Relaxed structures: Fm-3m Mg2Si(110) on I-42d CuInSe2(101)

4 cells of Mg2Si(110) on 3 of CuInSe2(101), with [1-11] along [1-3-1]; the film is strained by +2.6% and −2.9% in the plane and +0.3% along its normal. The learned potential PET-MAD placed the film on the substrate, for up to three pairs of terminations. DFT then relaxed up to 6 Å on each side of the interface, with the rest of the substrate held and the rest of the film rigid, and the same atoms of each slab alone.

The interface (30 Cu, 30 In, 80 Mg, 60 Se and 40 Si atoms), relaxed in r2SCAN+rVV10:
240
Lattice="8.6791 6.4874 0 -8.6791 6.4874 0 0 0 60.48" pbc="T T F"
Se -4.401 5.8 6.881
Se 1.385 5.8 6.881
Se 7.171 5.8 6.881
Se -1.185 3.359 8.05
Se -4.078 9.846 8.05
Se 1.708 9.846 8.05
In -5.349 7.661 8.257
In 0.437 7.661 8.257
In 6.223 7.661 8.257
In -2.87 5.156 8.824
In 2.916 5.156 8.824
In 0.023 11.643 8.824
Se -7.359 7.267 9.785
Se -1.573 7.267 9.785
Se 4.214 7.267 9.785
Cu -0.144 2.715 10.107
Cu -3.037 9.202 10.107
Cu 2.749 9.202 10.107
Se -4.494 4.567 10.819
Se 1.292 4.567 10.819
Se -1.601 11.055 10.819
Cu -5.768 6.517 11.448
Cu 0.018 6.517 11.448
Cu 5.804 6.517 11.448
Se -1.458 1.921 11.976
Se -4.351 8.408 11.976
Se 1.434 8.408 11.976
In -2.893 3.944 12.77
In 2.893 3.944 12.77
In 0 10.431 12.77
Se -7.058 5.888 13.418
Se -1.272 5.888 13.418
Se 4.514 5.888 13.418
In 0 1.345 14.065
In -2.893 7.833 14.065
In 2.893 7.833 14.065
Se -4.34 3.368 14.869
Se 1.446 3.368 14.869
Se -1.446 9.855 14.869
Cu -5.786 5.234 15.36
Cu 0 5.234 15.36
Cu 5.786 5.234 15.36
Se -4.514 7.178 16.007
Se 1.272 7.178 16.007
Se 7.058 7.178 16.007
Cu -2.893 2.635 16.655
Cu 2.893 2.635 16.655
Cu 0 9.123 16.655
Se -1.447 4.502 17.146
Se 4.34 4.502 17.146
Se 1.446 10.989 17.146
In 0 0.037 17.949
In -2.893 6.524 17.949
In 2.893 6.524 17.949
Se 1.621 1.981 18.597
Se -1.272 8.469 18.597
Se 4.514 8.469 18.597
In 0 3.926 19.244
In -2.893 10.413 19.244
In 2.893 10.413 19.244
Se -4.34 5.948 20.048
Se 1.447 5.948 20.048
Se 7.233 5.948 20.048
Cu -5.786 7.814 20.539
Cu 0 7.814 20.539
Cu 5.786 7.814 20.539
Se -1.621 3.271 21.186
Se 4.165 3.271 21.186
Se 1.272 9.759 21.186
Cu -2.893 5.216 21.833
Cu 2.893 5.216 21.833
Cu 0 11.703 21.833
Se -7.233 7.082 22.324
Se -1.446 7.082 22.324
Se 4.339 7.082 22.324
In 0 2.617 23.128
In -2.893 9.104 23.128
In 2.893 9.104 23.128
Se -4.165 4.561 23.776
Se 1.621 4.561 23.776
Se -1.272 11.049 23.776
In -5.786 6.506 24.423
In 0 6.506 24.423
In 5.786 6.506 24.423
Se -1.446 2.041 25.227
Se -4.339 8.528 25.227
Se 1.447 8.528 25.227
Cu -2.893 3.907 25.718
Cu 2.893 3.907 25.718
Cu 0 10.395 25.718
Se -7.407 5.852 26.365
Se -1.621 5.852 26.365
Se 4.165 5.851 26.365
Cu -0.067 1.26 27.045
Cu 2.88 7.788 27.044
Cu -2.986 7.718 27.094
Se 1.455 3.087 27.433
Se -1.55 9.643 27.384
Se 4.364 9.649 27.504
In -5.657 5.253 28.201
In 0.002 5.096 28.274
In 5.796 5.202 28.299
Se 1.612 7.049 28.985
Se 7.222 7.294 28.972
Se -4.024 7.05 29.195
In -0.031 9.013 29.383
In 2.946 2.539 29.492
In -3.042 2.749 29.774
Se 1.15 11.272 29.92
Se 4.196 4.697 30.303
Cu 0.288 0.452 30.466
Se -1.277 4.595 30.508
Cu 2.406 6.438 31.27
Cu -2.791 6.418 31.424
Se -1.472 8.626 31.496
Se 3.696 8.719 31.471
Cu 1.114 4.294 31.622
Se 1.616 1.928 31.681
Cu -2.727 10.632 31.838
Cu 2.161 10.576 31.882
Mg -4.995 7.029 33.311
Si 1.654 5.655 33.404
Mg -0.382 0.508 33.466
Mg -0.622 4.012 33.526
Mg 3.814 4.075 33.517
Mg -0.579 7.123 33.485
Mg 3.962 7.152 33.537
Mg -0.512 10.361 33.496
Si -2.751 5.558 33.594
Si 6.066 5.568 33.603
Mg -4.745 3.871 33.677
Si -7.008 5.337 33.709
Si -0.481 2.266 35.629
Si -4.865 8.768 35.597
Mg 1.669 3.9 35.676
Mg -6.974 7.055 35.749
Mg -2.724 7.141 35.728
Mg 1.652 7.147 35.705
Si -0.525 8.727 35.735
Mg -2.649 10.389 35.738
Mg -2.68 3.889 35.781
Mg 6.048 7.103 35.771
Si 3.865 8.699 35.796
Mg 1.662 10.304 35.834
Mg 3.829 3.87 37.934
Si 1.663 5.495 37.941
Mg -0.49 0.636 37.975
Mg -4.836 3.87 37.999
Mg -0.49 3.873 37.956
Si -7.01 5.507 38.018
Si -2.677 5.499 37.986
Si 6.014 5.494 38.004
Mg -4.848 7.136 37.964
Mg -0.513 7.128 37.952
Mg 3.843 7.109 37.981
Mg -0.513 10.352 37.982
Si -0.503 2.254 40.212
Mg -2.672 3.886 40.212
Mg 1.667 3.886 40.212
Mg -7.012 7.108 40.211
Mg -2.673 7.108 40.211
Mg 1.667 7.108 40.211
Mg 6.006 7.108 40.211
Si -4.842 8.741 40.212
Si -0.503 8.741 40.212
Si 3.837 8.741 40.212
Mg -2.672 10.373 40.212
Mg 1.667 10.373 40.212
Mg -0.503 0.642 42.454
Mg -4.842 3.864 42.454
Mg -0.503 3.864 42.454
Mg 3.837 3.864 42.454
Si -7.012 5.498 42.454
Si -2.673 5.497 42.454
Si 1.667 5.497 42.454
Si 6.006 5.497 42.454
Mg -4.842 7.13 42.454
Mg -0.503 7.13 42.454
Mg 3.837 7.13 42.454
Mg -0.503 10.352 42.454
Si -0.503 2.254 44.697
Mg -2.672 3.886 44.697
Mg 1.667 3.886 44.697
Mg -7.012 7.108 44.697
Mg -2.673 7.108 44.697
Mg 1.667 7.108 44.697
Mg 6.006 7.108 44.697
Si -4.842 8.741 44.697
Si -0.503 8.741 44.697
Si 3.837 8.741 44.697
Mg -2.672 10.373 44.697
Mg 1.667 10.373 44.697
Mg -0.503 0.642 46.939
Mg -4.842 3.864 46.939
Mg -0.503 3.864 46.939
Mg 3.837 3.864 46.939
Si -7.012 5.498 46.939
Si -2.673 5.497 46.939
Si 1.667 5.497 46.939
Si 6.006 5.497 46.939
Mg -4.842 7.13 46.939
Mg -0.503 7.13 46.939
Mg 3.837 7.13 46.939
Mg -0.503 10.352 46.939
Si -0.503 2.254 49.182
Mg -2.672 3.886 49.182
Mg 1.667 3.886 49.182
Mg -7.012 7.108 49.182
Mg -2.673 7.108 49.182
Mg 1.667 7.108 49.182
Mg 6.006 7.108 49.182
Si -4.842 8.741 49.182
Si -0.503 8.741 49.182
Si 3.837 8.741 49.182
Mg -2.672 10.373 49.182
Mg 1.667 10.373 49.182
Mg -0.502 0.668 51.433
Mg -4.841 3.838 51.431
Mg -0.502 3.838 51.431
Mg 3.838 3.838 51.431
Mg -4.842 7.156 51.433
Mg -0.502 7.156 51.433
Mg 3.837 7.156 51.433
Mg -0.502 10.326 51.431
Si -7.012 5.496 51.474
Si -2.672 5.496 51.474
Si 1.667 5.496 51.474
Si 6.007 5.496 51.474
Mg -2.671 3.736 53.57
Mg 1.668 3.736 53.57
Mg -7.011 7.254 53.574
Mg -2.672 7.254 53.574
Mg 1.668 7.254 53.574
Mg 6.007 7.254 53.574
Mg -2.671 10.223 53.57
Mg 1.668 10.223 53.57
Si -0.5 2.255 53.662
Si -4.84 8.742 53.662
Si -0.5 8.742 53.662
Si 3.839 8.742 53.662

The strained slab of Fm-3m Mg2Si(110) alone (80 Mg and 40 Si atoms), relaxed in r2SCAN+rVV10:
120
Lattice="8.6791 6.4874 0 -8.6791 6.4874 0 0 0 33.6" pbc="T T F"
Si -7.009 5.508 6.726
Si -2.671 5.508 6.726
Si 1.669 5.508 6.726
Si 6.007 5.508 6.726
Mg -0.501 0.503 6.819
Mg -4.841 4.018 6.816
Mg -0.502 4.018 6.816
Mg 3.837 4.019 6.815
Mg -4.841 6.99 6.819
Mg -0.502 6.99 6.82
Mg 3.837 6.991 6.82
Mg -0.501 10.507 6.816
Si -0.502 2.263 8.912
Si -0.502 8.75 8.912
Si -4.841 8.75 8.912
Si 3.837 8.751 8.912
Mg -2.671 3.925 8.958
Mg 1.668 3.925 8.957
Mg -7.01 7.089 8.96
Mg -2.671 7.089 8.96
Mg 1.669 7.089 8.96
Mg 6.008 7.089 8.96
Mg -2.671 10.412 8.957
Mg 1.668 10.412 8.957
Mg -0.502 0.643 11.192
Mg -4.842 3.883 11.191
Mg -0.503 3.883 11.191
Mg 3.837 3.883 11.191
Si -7.011 5.507 11.228
Si -2.672 5.508 11.228
Si 1.668 5.508 11.228
Si 6.007 5.508 11.228
Mg -4.842 7.13 11.192
Mg -0.502 7.13 11.192
Mg 3.837 7.13 11.192
Mg -0.503 10.37 11.191
Si -0.504 2.265 13.424
Mg -2.674 3.897 13.424
Mg 1.666 3.897 13.424
Mg -7.013 7.119 13.424
Mg -2.674 7.119 13.424
Mg 1.666 7.119 13.424
Mg 6.005 7.119 13.424
Si -4.843 8.752 13.424
Si -0.504 8.752 13.424
Si 3.836 8.752 13.424
Mg -2.674 10.384 13.424
Mg 1.666 10.384 13.424
Mg -0.504 0.653 15.666
Mg -4.844 3.875 15.666
Mg -0.504 3.875 15.666
Mg 3.835 3.875 15.666
Si -7.013 5.508 15.666
Si -2.674 5.508 15.666
Si 1.666 5.508 15.666
Si 6.005 5.508 15.666
Mg -4.843 7.141 15.666
Mg -0.504 7.141 15.666
Mg 3.836 7.141 15.666
Mg -0.504 10.363 15.666
Si -0.504 2.265 17.909
Mg -2.674 3.897 17.909
Mg 1.666 3.897 17.909
Mg -7.013 7.119 17.909
Mg -2.674 7.119 17.909
Mg 1.666 7.119 17.909
Mg 6.005 7.119 17.909
Si -4.843 8.752 17.909
Si -0.504 8.752 17.909
Si 3.836 8.752 17.909
Mg -2.674 10.384 17.909
Mg 1.666 10.384 17.909
Mg -0.504 0.653 20.152
Mg -4.844 3.875 20.152
Mg -0.504 3.875 20.152
Mg 3.835 3.875 20.152
Si -7.013 5.508 20.152
Si -2.674 5.508 20.152
Si 1.666 5.508 20.152
Si 6.005 5.508 20.152
Mg -4.843 7.141 20.152
Mg -0.504 7.141 20.152
Mg 3.836 7.141 20.152
Mg -0.504 10.363 20.152
Si -0.504 2.265 22.394
Mg -2.674 3.897 22.394
Mg 1.666 3.897 22.394
Mg -7.013 7.119 22.394
Mg -2.674 7.119 22.394
Mg 1.666 7.119 22.394
Mg 6.005 7.119 22.394
Si -4.843 8.752 22.394
Si -0.504 8.752 22.394
Si 3.836 8.752 22.394
Mg -2.674 10.384 22.394
Mg 1.666 10.384 22.394
Mg -0.503 0.679 24.645
Mg -4.842 3.849 24.643
Mg -0.503 3.849 24.643
Mg 3.837 3.849 24.643
Mg -4.843 7.167 24.645
Mg -0.503 7.167 24.645
Mg 3.836 7.167 24.645
Mg -0.503 10.337 24.643
Si -7.013 5.507 24.687
Si -2.673 5.507 24.687
Si 1.666 5.507 24.687
Si 6.006 5.507 24.687
Mg -2.672 3.747 26.783
Mg 1.667 3.747 26.783
Mg -7.012 7.265 26.786
Mg -2.673 7.265 26.786
Mg 1.667 7.265 26.786
Mg 6.006 7.265 26.786
Mg -2.672 10.234 26.783
Mg 1.667 10.234 26.783
Si -0.502 2.265 26.874
Si -4.841 8.753 26.874
Si -0.502 8.753 26.874
Si 3.838 8.753 26.874
